Relaxed point defects in Pd3Bi (Pmma)

Each is one defect in a periodic cell, named by the atoms that it adds and removes. Nearby atoms may have rearranged, and its site needn't be the most stable one. Unless it was free, the lattice is the bulk crystal's, which may come from another functional.

One interstitial H atom (Bi4HPd12), relaxed in r2SCAN with the lattice free:
17
Lattice="0.0199 0 -5.0733 0 -5.8147 0 -9.53 0 0.0381" pbc="T T T"
Pd -2.451 -4.385 -4.291
Pd -2.451 -1.452 -4.291
Pd -7.225 -2.919 -3.448
Bi -7.216 -0.012 -3.33
Pd -4.83 -4.38 -2.587
Pd -0.084 -4.382 -2.565
Pd -4.83 -1.458 -2.587
Pd -0.084 -1.456 -2.565
H -7.444 -2.919 -1.755
Pd -2.463 -2.919 -1.83
Bi -2.454 -0.012 -1.828
Pd -7.205 -4.412 -0.846
Pd -7.205 -1.426 -0.846
Bi -4.793 -2.919 -0.048
Bi -0.157 -2.919 -0.016
Pd -4.824 -0.012 -0.037
Pd -0.085 -0.012 -0.025
